Relaxed structures from a DFT study of these cases:
- TiCl4 adsorbed on a full inhibitor layer of aniline (bound by aniline → C6H6N* + ½ H2; 1.9 per nm²) on bare Ru(0001)
- the reaction TiCl4 → TiCl3* + Cl* at a full inhibitor layer of aniline (bound by aniline → C6H6N* + ½ H2; 1.9 per nm²) on bare Ru(0001)
- TiCl4 adsorbed on a full inhibitor layer of aniline (bound by aniline → C6H6N* + ½ H2; 1.9 per nm²), less one molecule per cell, on bare Ru(0001)
- the reaction TiCl4 → TiCl3* + Cl* at a full inhibitor layer of aniline (bound by aniline → C6H6N* + ½ H2; 1.9 per nm²), less one molecule per cell, on bare Ru(0001)

They can include metastable forms and reference structures, such as a clean host or a free molecule. Learned potentials proposed many of the starting structures, and made any amorphous part.

A slab (C18Cl4H18N3Ru100Ti), relaxed in r2SCAN+rVV10 with the first 50 atoms held:
144
Lattice="13.485 0 0 -6.7425 11.6784 0 0 0 25" pbc="T T F"
Ru 0 1.557 6
Ru 2.697 1.557 6
Ru 5.394 1.557 6
Ru 8.091 1.557 6
Ru 10.788 1.557 6
Ru -1.349 3.893 6
Ru 1.348 3.893 6
Ru 4.045 3.893 6
Ru 6.742 3.893 6
Ru 9.439 3.893 6
Ru -2.697 6.229 6
Ru 0 6.229 6
Ru 2.697 6.229 6
Ru 5.394 6.229 6
Ru 8.091 6.229 6
Ru -4.046 8.564 6
Ru -1.349 8.564 6
Ru 1.348 8.564 6
Ru 4.045 8.564 6
Ru 6.742 8.564 6
Ru -5.394 10.9 6
Ru -2.697 10.9 6
Ru 0 10.9 6
Ru 2.697 10.9 6
Ru 5.394 10.9 6
Ru 1.348 0.779 8.126
Ru 4.045 0.779 8.126
Ru 6.742 0.779 8.126
Ru 9.439 0.779 8.126
Ru 12.136 0.779 8.126
Ru 0 3.114 8.126
Ru 2.697 3.114 8.126
Ru 5.394 3.114 8.126
Ru 8.091 3.114 8.126
Ru 10.788 3.114 8.126
Ru -1.349 5.45 8.126
Ru 1.348 5.45 8.126
Ru 4.045 5.45 8.126
Ru 6.742 5.45 8.126
Ru 9.439 5.45 8.126
Ru -2.697 7.786 8.126
Ru 0 7.786 8.126
Ru 2.697 7.786 8.126
Ru 5.394 7.786 8.126
Ru 8.091 7.786 8.126
Ru -4.046 10.121 8.126
Ru -1.349 10.121 8.126
Ru 1.348 10.121 8.126
Ru 4.045 10.121 8.126
Ru 6.742 10.121 8.126
Ru -1.348 3.901 10.236
Ru 1.341 3.906 10.246
Ru 4.062 3.898 10.247
Ru 6.753 3.878 10.246
Ru 9.453 3.892 10.246
Ru 5.4 6.223 10.229
Ru -1.348 8.559 10.236
Ru 4.048 8.551 10.205
Ru -2.699 10.9 10.219
Ru 5.39 10.893 10.227
Ru 5.401 1.55 10.258
Ru 8.097 1.543 10.267
Ru -0.007 1.561 10.255
Ru 2.685 1.561 10.251
Ru 10.798 1.552 10.286
Ru -2.702 6.233 10.252
Ru 0.006 6.221 10.258
Ru 2.7 6.223 10.273
Ru 8.088 6.233 10.269
Ru -4.048 8.565 10.257
Ru 1.351 8.574 10.253
Ru 6.744 8.557 10.263
Ru -5.388 10.904 10.253
Ru -0.003 10.914 10.271
Ru 2.702 10.912 10.256
Ru 12.155 0.72 12.315
Ru 1.366 0.809 12.281
Ru 4.023 0.831 12.301
Ru 0.029 3.114 12.303
Ru 2.702 3.13 12.262
Ru 5.41 3.123 12.288
Ru 8.13 3.098 12.261
Ru 1.378 5.442 12.338
Ru 4.07 5.442 12.337
Ru 6.799 5.371 12.343
Ru 9.474 5.451 12.275
Ru -2.692 7.809 12.273
Ru 0.012 7.801 12.263
Ru 2.67 7.806 12.288
Ru 5.404 7.783 12.318
Ru 8.108 7.776 12.349
Ru -4.056 10.123 12.328
Ru -1.347 10.106 12.314
Ru 1.355 10.09 12.314
Ru 4.059 10.072 12.299
Ru 6.714 10.133 12.297
Ru 6.736 0.801 12.356
Ru 9.441 0.802 12.377
Ru 10.811 3.137 12.363
Ru -1.378 5.534 12.386
C 2.786 0.094 14.39
C 5.274 0.08 14.416
C 4.029 0.813 14.434
C -0.111 3.376 14.435
C 5.776 4.571 14.4
C 0.087 4.816 14.436
C -2.381 5.147 14.44
C 6.901 6.792 14.426
C 5.602 7.434 14.429
C -2.774 9.628 14.443
N 6.437 0.792 14.457
C -1.462 2.867 14.491
C 10.891 3.718 14.507
C 4.479 5.199 14.488
N 1.356 5.305 14.464
C 6.978 5.352 14.486
C -1.062 5.693 14.508
C 4.415 6.615 14.481
N 7.999 7.603 14.467
C -4.006 10.344 14.483
C -1.501 10.303 14.455
Ti 3.721 10.522 14.544
Cl 6.105 11.258 14.515
Cl 1.681 9.108 14.554
H 1.884 0.644 14.665
H 5.86 3.51 14.658
H -2.793 8.579 14.742
H 7.195 0.213 14.811
H 4.05 1.818 14.841
H -3.202 5.787 14.756
H 1.35 6.274 14.783
H 3.507 7.086 14.839
H 8.811 7.06 14.757
H -4.895 9.844 14.848
Cl 9.453 0.877 14.892
H 11.888 1.861 14.853
H 0.669 2.798 14.922
H 3.632 4.642 14.871
H 7.892 4.891 14.852
H -0.9 6.705 14.874
H 5.585 8.384 14.945
H -0.66 9.806 14.924
H 9.976 3.36 14.961
Cl 4.18 9.556 16.588

A slab (C18Cl4H18N3Ru100Ti), relaxed in r2SCAN+rVV10 with the first 50 atoms held:
144
Lattice="13.485 0 0 -6.7425 11.6784 0 0 0 25" pbc="T T F"
Ru 0 1.557 6
Ru 2.697 1.557 6
Ru 5.394 1.557 6
Ru 8.091 1.557 6
Ru 10.788 1.557 6
Ru -1.349 3.893 6
Ru 1.348 3.893 6
Ru 4.045 3.893 6
Ru 6.742 3.893 6
Ru 9.439 3.893 6
Ru -2.697 6.229 6
Ru 0 6.229 6
Ru 2.697 6.229 6
Ru 5.394 6.229 6
Ru 8.091 6.229 6
Ru -4.046 8.564 6
Ru -1.349 8.564 6
Ru 1.348 8.564 6
Ru 4.045 8.564 6
Ru 6.742 8.564 6
Ru -5.394 10.9 6
Ru -2.697 10.9 6
Ru 0 10.9 6
Ru 2.697 10.9 6
Ru 5.394 10.9 6
Ru 1.348 0.779 8.126
Ru 4.045 0.779 8.126
Ru 6.742 0.779 8.126
Ru 9.439 0.779 8.126
Ru 12.136 0.779 8.126
Ru 0 3.114 8.126
Ru 2.697 3.114 8.126
Ru 5.394 3.114 8.126
Ru 8.091 3.114 8.126
Ru 10.788 3.114 8.126
Ru -1.349 5.45 8.126
Ru 1.348 5.45 8.126
Ru 4.045 5.45 8.126
Ru 6.742 5.45 8.126
Ru 9.439 5.45 8.126
Ru -2.697 7.786 8.126
Ru 0 7.786 8.126
Ru 2.697 7.786 8.126
Ru 5.394 7.786 8.126
Ru 8.091 7.786 8.126
Ru -4.046 10.121 8.126
Ru -1.349 10.121 8.126
Ru 1.348 10.121 8.126
Ru 4.045 10.121 8.126
Ru 6.742 10.121 8.126
Ru 2.694 1.557 10.239
Ru 10.798 1.565 10.224
Ru -1.346 3.895 10.235
Ru 1.351 3.9 10.241
Ru 5.405 6.222 10.228
Ru -1.358 8.553 10.24
Ru 1.35 8.555 10.222
Ru 4.044 8.56 10.249
Ru 6.749 8.557 10.238
Ru -5.391 10.904 10.235
Ru -2.699 10.913 10.223
Ru -0.002 10.911 10.245
Ru 2.702 10.917 10.227
Ru 5.402 10.899 10.245
Ru 8.108 1.55 10.307
Ru 0.004 1.556 10.271
Ru 5.405 1.551 10.272
Ru 4.063 3.888 10.253
Ru 6.751 3.876 10.277
Ru 9.435 3.881 10.27
Ru -2.706 6.219 10.267
Ru -0.003 6.213 10.272
Ru 2.703 6.225 10.266
Ru 8.085 6.22 10.271
Ru -4.044 8.56 10.255
Ru 1.376 0.758 12.282
Ru 12.193 0.75 12.28
Ru 2.722 3.135 12.262
Ru 5.395 3.117 12.298
Ru 4.064 5.439 12.322
Ru -1.357 5.474 12.337
Ru 1.377 5.463 12.344
Ru 9.45 5.462 12.296
Ru -2.71 7.763 12.281
Ru 0.013 7.816 12.282
Ru 2.672 7.811 12.277
Ru 5.387 7.838 12.295
Ru 8.095 7.807 12.333
Ru -4.041 10.107 12.344
Ru -1.39 10.095 12.272
Ru 1.359 10.081 12.26
Ru 6.753 10.147 12.264
Ru 4.066 10.151 12.265
Ru 6.744 0.723 12.393
Ru 4.021 0.844 12.381
Ru 9.463 0.752 12.357
Ru 0.048 3.078 12.351
Ru 8.101 3.113 12.401
Ru 10.817 3.115 12.352
Ru 6.759 5.432 12.351
Cl 1.218 8.763 14.343
C 2.851 0.433 14.425
C -0.872 2.519 14.441
C 0.135 4.784 14.446
C 4.253 7.041 14.435
C 6.716 7.196 14.416
C 5.435 7.851 14.438
C -3.217 9.735 14.446
C -1.822 10.125 14.413
Cl 3.894 11.404 14.406
C -1.499 11.529 14.446
N 6.586 0.166 14.522
C 4.225 0.857 14.515
C 11.286 3.09 14.489
C 0.281 3.346 14.472
C -2.333 4.512 14.479
C 5.576 4.98 14.46
C -1.189 5.375 14.488
N 1.278 5.508 14.479
C 4.296 5.615 14.484
C 6.772 5.756 14.483
N 7.862 7.93 14.457
C -4.246 10.708 14.477
Ti 8.393 0.956 14.594
H 1.069 6.473 14.725
H 3.328 7.519 14.732
H 0.295 10.925 14.667
H 2.097 1.143 14.757
H -0.764 1.484 14.75
H 5.638 3.937 14.761
H 10.196 4.928 14.79
H 8.619 7.322 14.774
H -3.444 8.744 14.818
H 5.389 8.862 14.829
H -5.224 10.421 14.842
H 4.481 1.819 14.944
H 1.224 2.983 14.866
Cl 8.099 3.155 14.92
H 3.425 5.096 14.865
H 7.673 5.36 14.925
H -1.282 6.379 14.893
H -1.115 9.461 14.9
H 10.537 2.519 15.019
Cl 8.698 0.416 16.823

A slab (C18Cl4H18N3Ru100Ti), relaxed in r2SCAN+rVV10 with the first 50 atoms held:
144
Lattice="13.485 0 0 -6.7425 11.6784 0 0 0 25" pbc="T T F"
Ru 0 1.557 6
Ru 2.697 1.557 6
Ru 5.394 1.557 6
Ru 8.091 1.557 6
Ru 10.788 1.557 6
Ru -1.349 3.893 6
Ru 1.348 3.893 6
Ru 4.045 3.893 6
Ru 6.742 3.893 6
Ru 9.439 3.893 6
Ru -2.697 6.229 6
Ru 0 6.229 6
Ru 2.697 6.229 6
Ru 5.394 6.229 6
Ru 8.091 6.229 6
Ru -4.046 8.564 6
Ru -1.349 8.564 6
Ru 1.348 8.564 6
Ru 4.045 8.564 6
Ru 6.742 8.564 6
Ru -5.394 10.9 6
Ru -2.697 10.9 6
Ru 0 10.9 6
Ru 2.697 10.9 6
Ru 5.394 10.9 6
Ru 1.348 0.779 8.126
Ru 4.045 0.779 8.126
Ru 6.742 0.779 8.126
Ru 9.439 0.779 8.126
Ru 12.136 0.779 8.126
Ru 0 3.114 8.126
Ru 2.697 3.114 8.126
Ru 5.394 3.114 8.126
Ru 8.091 3.114 8.126
Ru 10.788 3.114 8.126
Ru -1.349 5.45 8.126
Ru 1.348 5.45 8.126
Ru 4.045 5.45 8.126
Ru 6.742 5.45 8.126
Ru 9.439 5.45 8.126
Ru -2.697 7.786 8.126
Ru 0 7.786 8.126
Ru 2.697 7.786 8.126
Ru 5.394 7.786 8.126
Ru 8.091 7.786 8.126
Ru -4.046 10.121 8.126
Ru -1.349 10.121 8.126
Ru 1.348 10.121 8.126
Ru 4.045 10.121 8.126
Ru 6.742 10.121 8.126
Ru -0.004 1.557 10.238
Ru -1.35 3.901 10.233
Ru 1.343 3.903 10.239
Ru 4.062 3.897 10.248
Ru 6.754 3.879 10.246
Ru 9.451 3.893 10.245
Ru 5.403 6.225 10.229
Ru -1.356 8.557 10.239
Ru 1.352 8.569 10.237
Ru 4.054 8.551 10.216
Ru -5.39 10.903 10.249
Ru -2.699 10.9 10.217
Ru 5.388 10.889 10.246
Ru 5.4 1.549 10.255
Ru 8.099 1.548 10.262
Ru 10.804 1.546 10.289
Ru 2.686 1.562 10.251
Ru -2.7 6.233 10.253
Ru 0 6.219 10.257
Ru 2.702 6.222 10.263
Ru 8.09 6.233 10.268
Ru -4.047 8.564 10.261
Ru 6.741 8.558 10.272
Ru -0.002 10.911 10.265
Ru 2.697 10.911 10.255
Ru 12.147 0.744 12.318
Ru 1.364 0.807 12.274
Ru 4.025 0.832 12.299
Ru 6.739 0.805 12.344
Ru 0.025 3.1 12.286
Ru 2.699 3.131 12.262
Ru 5.415 3.121 12.285
Ru 8.131 3.1 12.261
Ru 1.38 5.421 12.323
Ru 4.074 5.442 12.327
Ru 6.801 5.374 12.345
Ru 9.476 5.45 12.275
Ru -2.689 7.8 12.279
Ru 0.026 7.811 12.273
Ru 2.671 7.806 12.286
Ru 5.404 7.786 12.326
Ru -4.057 10.127 12.321
Ru -1.352 10.117 12.313
Ru 1.36 10.09 12.302
Ru 4.021 10.085 12.334
Ru 6.728 10.131 12.305
Ru 9.445 0.792 12.383
Ru 10.811 3.132 12.365
Ru -1.375 5.521 12.391
Ru 8.114 7.778 12.35
Cl 1.263 8.507 14.277
C 2.822 0.094 14.389
C 5.299 0.111 14.41
C 4.051 0.828 14.432
N 6.457 0.828 14.444
C -0.14 3.29 14.414
C 5.782 4.598 14.397
C 0.092 4.721 14.421
N 1.378 5.17 14.433
C 6.916 6.814 14.434
C 5.618 7.458 14.446
C -2.712 9.641 14.443
C -1.503 2.813 14.472
C 10.87 3.69 14.511
C -2.365 5.112 14.462
C 4.488 5.231 14.48
C 6.986 5.373 14.487
C -1.035 5.625 14.517
C 4.43 6.648 14.486
N 8.017 7.619 14.477
C -3.955 10.341 14.475
C -1.456 10.336 14.456
Ti 4.095 10.795 14.495
H 1.921 0.639 14.669
H 5.86 3.535 14.652
H -2.715 8.591 14.741
Cl 6.372 11.239 14.664
H 7.216 0.248 14.794
H 4.06 1.835 14.839
H 11.831 1.813 14.846
H -3.169 5.77 14.785
H 1.415 6.123 14.793
H 3.525 7.13 14.831
H 8.829 7.069 14.753
Cl 9.4 0.862 14.904
H 0.629 2.692 14.895
H 3.638 4.673 14.857
H 7.898 4.907 14.851
H -0.847 6.631 14.875
H -4.83 9.827 14.852
H -0.599 9.855 14.908
H 9.946 3.346 14.957
H 5.599 8.41 14.957
Cl 3.709 9.486 16.304

A slab (C18Cl4H18N3Ru100Ti), relaxed in r2SCAN+rVV10 with the first 50 atoms held:
144
Lattice="13.485 0 0 -6.7425 11.6784 0 0 0 25" pbc="T T F"
Ru 0 1.557 6
Ru 2.697 1.557 6
Ru 5.394 1.557 6
Ru 8.091 1.557 6
Ru 10.788 1.557 6
Ru -1.349 3.893 6
Ru 1.348 3.893 6
Ru 4.045 3.893 6
Ru 6.742 3.893 6
Ru 9.439 3.893 6
Ru -2.697 6.229 6
Ru 0 6.229 6
Ru 2.697 6.229 6
Ru 5.394 6.229 6
Ru 8.091 6.229 6
Ru -4.046 8.564 6
Ru -1.349 8.564 6
Ru 1.348 8.564 6
Ru 4.045 8.564 6
Ru 6.742 8.564 6
Ru -5.394 10.9 6
Ru -2.697 10.9 6
Ru 0 10.9 6
Ru 2.697 10.9 6
Ru 5.394 10.9 6
Ru 1.348 0.779 8.126
Ru 4.045 0.779 8.126
Ru 6.742 0.779 8.126
Ru 9.439 0.779 8.126
Ru 12.136 0.779 8.126
Ru 0 3.114 8.126
Ru 2.697 3.114 8.126
Ru 5.394 3.114 8.126
Ru 8.091 3.114 8.126
Ru 10.788 3.114 8.126
Ru -1.349 5.45 8.126
Ru 1.348 5.45 8.126
Ru 4.045 5.45 8.126
Ru 6.742 5.45 8.126
Ru 9.439 5.45 8.126
Ru -2.697 7.786 8.126
Ru 0 7.786 8.126
Ru 2.697 7.786 8.126
Ru 5.394 7.786 8.126
Ru 8.091 7.786 8.126
Ru -4.046 10.121 8.126
Ru -1.349 10.121 8.126
Ru 1.348 10.121 8.126
Ru 4.045 10.121 8.126
Ru 6.742 10.121 8.126
Ru -0.005 1.554 10.235
Ru 2.685 1.563 10.25
Ru -1.351 3.901 10.23
Ru 1.343 3.903 10.24
Ru 4.061 3.898 10.248
Ru 6.753 3.88 10.245
Ru 9.449 3.896 10.247
Ru 5.403 6.227 10.23
Ru -1.357 8.557 10.239
Ru 1.351 8.569 10.236
Ru 4.054 8.552 10.218
Ru -2.699 10.899 10.218
Ru 5.399 1.549 10.252
Ru 8.098 1.549 10.261
Ru 10.802 1.545 10.278
Ru -2.7 6.234 10.256
Ru -0.002 6.219 10.258
Ru 2.701 6.222 10.263
Ru 8.089 6.234 10.268
Ru -4.048 8.565 10.262
Ru 6.74 8.563 10.276
Ru -5.391 10.903 10.254
Ru -0.002 10.91 10.266
Ru 2.696 10.911 10.254
Ru 5.389 10.892 10.25
Ru 1.357 0.803 12.277
Ru 4.025 0.831 12.294
Ru 6.738 0.809 12.34
Ru 12.137 0.762 12.305
Ru 0.026 3.094 12.285
Ru 2.7 3.13 12.262
Ru 5.412 3.122 12.284
Ru 8.13 3.099 12.261
Ru 1.381 5.422 12.324
Ru 4.073 5.444 12.329
Ru 6.802 5.372 12.343
Ru 9.473 5.458 12.278
Ru -2.687 7.798 12.283
Ru 0.023 7.808 12.274
Ru 2.67 7.806 12.286
Ru 5.404 7.785 12.328
Ru -4.056 10.13 12.32
Ru -1.35 10.116 12.322
Ru 1.361 10.09 12.302
Ru 4.024 10.085 12.335
Ru 6.727 10.147 12.324
Ru 9.448 0.787 12.378
Ru 10.807 3.128 12.353
Ru -1.372 5.513 12.388
Ru 8.113 7.777 12.352
Cl 1.256 8.49 14.27
C 2.829 0.048 14.384
C 5.305 0.136 14.409
C 4.038 0.82 14.426
N 6.448 0.879 14.44
C -0.092 3.27 14.413
C 5.79 4.57 14.397
C 0.104 4.706 14.421
N 1.379 5.182 14.433
C 6.912 6.794 14.434
C 5.61 7.431 14.446
C -2.644 9.632 14.445
C -1.439 2.753 14.45
C 10.91 3.605 14.5
C -2.359 5.032 14.466
C 4.493 5.196 14.482
C 6.99 5.352 14.486
C -1.046 5.583 14.519
C 4.426 6.612 14.49
N 8.011 7.602 14.476
C -3.908 10.297 14.473
C -1.411 10.362 14.465
Ti 4.152 10.764 14.507
H 5.875 3.508 14.65
H 1.91 0.566 14.657
H 8.826 7.055 14.749
H -2.618 8.582 14.744
H 7.218 0.321 14.8
H 11.923 1.738 14.805
H 4.017 1.826 14.834
H 7.905 4.891 14.847
H -3.184 5.665 14.786
H 1.396 6.137 14.789
H 3.519 7.088 14.838
Cl 6.441 11.009 14.783
Cl 9.422 0.809 14.907
H 0.694 2.687 14.884
H 3.645 4.633 14.857
H -0.883 6.59 14.887
H -4.768 9.759 14.852
H -0.538 9.907 14.912
H 9.999 3.238 14.953
H 5.586 8.377 14.967
Cl 3.654 9.45 16.286

A slab (C12Cl4H12N2Ru100Ti), relaxed in r2SCAN+rVV10 with the first 50 atoms held:
131
Lattice="13.485 0 0 -6.7425 11.6784 0 0 0 22.5" pbc="T T F"
Ru 0 1.557 6
Ru 2.697 1.557 6
Ru 5.394 1.557 6
Ru 8.091 1.557 6
Ru 10.788 1.557 6
Ru -1.349 3.893 6
Ru 1.348 3.893 6
Ru 4.045 3.893 6
Ru 6.742 3.893 6
Ru 9.439 3.893 6
Ru -2.697 6.229 6
Ru 0 6.229 6
Ru 2.697 6.229 6
Ru 5.394 6.229 6
Ru 8.091 6.229 6
Ru -4.046 8.564 6
Ru -1.349 8.564 6
Ru 1.348 8.564 6
Ru 4.045 8.564 6
Ru 6.742 8.564 6
Ru -5.394 10.9 6
Ru -2.697 10.9 6
Ru 0 10.9 6
Ru 2.697 10.9 6
Ru 5.394 10.9 6
Ru 1.348 0.779 8.126
Ru 4.045 0.779 8.126
Ru 6.742 0.779 8.126
Ru 9.439 0.779 8.126
Ru 12.136 0.779 8.126
Ru 0 3.114 8.126
Ru 2.697 3.114 8.126
Ru 5.394 3.114 8.126
Ru 8.091 3.114 8.126
Ru 10.788 3.114 8.126
Ru -1.349 5.45 8.126
Ru 1.348 5.45 8.126
Ru 4.045 5.45 8.126
Ru 6.742 5.45 8.126
Ru 9.439 5.45 8.126
Ru -2.697 7.786 8.126
Ru 0 7.786 8.126
Ru 2.697 7.786 8.126
Ru 5.394 7.786 8.126
Ru 8.091 7.786 8.126
Ru -4.046 10.121 8.126
Ru -1.349 10.121 8.126
Ru 1.348 10.121 8.126
Ru 4.045 10.121 8.126
Ru 6.742 10.121 8.126
Ru 2.687 1.565 10.242
Ru 1.356 3.901 10.2
Ru 9.439 3.907 10.211
Ru 5.39 6.232 10.226
Ru -1.346 8.554 10.242
Ru 4.04 8.569 10.246
Ru -2.694 10.896 10.224
Ru 5.397 1.55 10.259
Ru 10.809 1.549 10.26
Ru -0.021 1.566 10.278
Ru 8.094 1.552 10.254
Ru -1.342 3.89 10.275
Ru 4.057 3.889 10.265
Ru 6.736 3.883 10.259
Ru -2.691 6.223 10.279
Ru 0.001 6.219 10.277
Ru 2.7 6.234 10.257
Ru 8.083 6.234 10.269
Ru -4.04 8.561 10.264
Ru 1.347 8.566 10.26
Ru 6.746 8.562 10.252
Ru -5.393 10.905 10.253
Ru -0.003 10.903 10.261
Ru 2.703 10.908 10.266
Ru 5.394 10.895 10.253
Ru 9.443 0.744 12.301
Ru 1.348 0.767 12.277
Ru 4.029 0.819 12.307
Ru 6.761 0.788 12.344
Ru 2.676 3.141 12.284
Ru 5.401 3.107 12.298
Ru 8.121 3.116 12.276
Ru 10.75 3.091 12.342
Ru 6.766 5.413 12.325
Ru 1.356 5.473 12.286
Ru 4.04 5.45 12.326
Ru 9.452 5.463 12.277
Ru -2.672 7.768 12.294
Ru 0.044 7.774 12.289
Ru 2.657 7.822 12.307
Ru 5.387 7.824 12.325
Ru -4.047 10.125 12.327
Ru -1.318 10.081 12.342
Ru 1.389 10.093 12.292
Ru 4.032 10.129 12.289
Ru 6.733 10.126 12.277
Ru 12.162 0.723 12.39
Ru 0.064 3.101 12.368
Ru -1.352 5.494 12.381
Ru 8.113 7.786 12.352
Ti -1.355 3.085 14.306
C 2.936 0.013 14.414
C 5.433 0.052 14.432
C 4.164 0.757 14.438
Cl 9.499 2.577 14.421
C 5.511 4.827 14.427
C 6.824 6.947 14.441
C 4.332 6.989 14.436
N 6.577 0.794 14.459
C 6.778 5.498 14.476
C 4.274 5.556 14.48
N 7.996 7.638 14.482
C 5.58 7.697 14.459
C -2.563 9.574 14.456
C -3.82 10.262 14.482
C -1.314 10.278 14.493
Cl 1.203 3.385 14.557
H 2.022 0.541 14.693
H 5.501 3.77 14.703
H 8.758 7.01 14.746
H 3.435 7.539 14.721
H -2.557 8.519 14.738
H 7.368 0.232 14.774
Cl 12.324 0.794 14.911
H 4.163 1.76 14.851
H 7.64 4.967 14.871
H 3.398 5.08 14.906
Cl -1.644 5.365 14.916
H 5.618 8.696 14.881
H -4.69 9.738 14.862
H -0.436 9.782 14.894

A slab (C12Cl4H12N2Ru100Ti), relaxed in r2SCAN+rVV10 with the first 50 atoms held:
131
Lattice="13.485 0 0 -6.7425 11.6784 0 0 0 22.5" pbc="T T F"
Ru 0 1.557 6
Ru 2.697 1.557 6
Ru 5.394 1.557 6
Ru 8.091 1.557 6
Ru 10.788 1.557 6
Ru -1.349 3.893 6
Ru 1.348 3.893 6
Ru 4.045 3.893 6
Ru 6.742 3.893 6
Ru 9.439 3.893 6
Ru -2.697 6.229 6
Ru 0 6.229 6
Ru 2.697 6.229 6
Ru 5.394 6.229 6
Ru 8.091 6.229 6
Ru -4.046 8.564 6
Ru -1.349 8.564 6
Ru 1.348 8.564 6
Ru 4.045 8.564 6
Ru 6.742 8.564 6
Ru -5.394 10.9 6
Ru -2.697 10.9 6
Ru 0 10.9 6
Ru 2.697 10.9 6
Ru 5.394 10.9 6
Ru 1.348 0.779 8.126
Ru 4.045 0.779 8.126
Ru 6.742 0.779 8.126
Ru 9.439 0.779 8.126
Ru 12.136 0.779 8.126
Ru 0 3.114 8.126
Ru 2.697 3.114 8.126
Ru 5.394 3.114 8.126
Ru 8.091 3.114 8.126
Ru 10.788 3.114 8.126
Ru -1.349 5.45 8.126
Ru 1.348 5.45 8.126
Ru 4.045 5.45 8.126
Ru 6.742 5.45 8.126
Ru 9.439 5.45 8.126
Ru -2.697 7.786 8.126
Ru 0 7.786 8.126
Ru 2.697 7.786 8.126
Ru 5.394 7.786 8.126
Ru 8.091 7.786 8.126
Ru -4.046 10.121 8.126
Ru -1.349 10.121 8.126
Ru 1.348 10.121 8.126
Ru 4.045 10.121 8.126
Ru 6.742 10.121 8.126
Ru 2.689 1.564 10.239
Ru -2.709 6.236 10.217
Ru 0.005 6.223 10.223
Ru 2.704 6.232 10.247
Ru 5.393 6.228 10.225
Ru 4.04 8.565 10.25
Ru -2.693 10.902 10.23
Ru -0.008 1.559 10.261
Ru 5.397 1.551 10.259
Ru 8.095 1.551 10.25
Ru 10.797 1.553 10.256
Ru -1.338 3.891 10.254
Ru 1.345 3.902 10.265
Ru 4.053 3.891 10.255
Ru 6.745 3.882 10.251
Ru 9.451 3.896 10.26
Ru 8.075 6.236 10.267
Ru -4.047 8.565 10.268
Ru -1.346 8.552 10.267
Ru 1.342 8.571 10.264
Ru 6.744 8.562 10.25
Ru -5.39 10.906 10.26
Ru -0.002 10.906 10.263
Ru 2.698 10.907 10.261
Ru 5.399 10.905 10.255
Ru 9.463 0.74 12.289
Ru 12.145 0.728 12.301
Ru 1.322 0.779 12.294
Ru 4.028 0.827 12.321
Ru 2.698 3.132 12.273
Ru 5.404 3.112 12.294
Ru 8.117 3.099 12.272
Ru 10.766 3.093 12.345
Ru 4.047 5.44 12.327
Ru 6.77 5.401 12.333
Ru -1.387 5.48 12.317
Ru 1.345 5.469 12.31
Ru 9.459 5.455 12.277
Ru -2.679 7.747 12.298
Ru 0.018 7.739 12.329
Ru 2.703 7.839 12.285
Ru 5.391 7.819 12.328
Ru -4.048 10.131 12.322
Ru -1.321 10.089 12.337
Ru 1.402 10.117 12.293
Ru 4.044 10.157 12.295
Ru 6.721 10.153 12.285
Ru 6.773 0.795 12.355
Ru 0.05 3.088 12.355
Ru 8.114 7.785 12.359
C 2.961 0.037 14.418
C 5.459 0.055 14.44
C 5.554 4.815 14.432
C 6.853 6.941 14.444
C 4.359 6.967 14.441
C -2.555 9.586 14.446
C 4.195 0.769 14.453
N 6.606 0.791 14.476
Ti -1.223 4.868 14.512
C 4.308 5.533 14.478
C 6.817 5.492 14.488
Cl 0.766 6.495 14.528
N 8.017 7.644 14.475
C 5.602 7.68 14.46
C -3.807 10.284 14.473
C -1.3 10.28 14.487
H 2.052 0.573 14.698
H 5.551 3.756 14.701
H 3.463 7.511 14.737
H -2.553 8.535 14.735
H 7.394 0.223 14.786
Cl 0.392 3.114 14.803
Cl 10.512 3.221 14.762
H 8.792 7.047 14.774
H 4.204 1.769 14.872
H 7.686 4.971 14.881
H 3.435 5.052 14.906
H 5.634 8.681 14.877
H -4.676 9.767 14.866
H -0.429 9.77 14.89
Cl -2.325 6.293 15.928
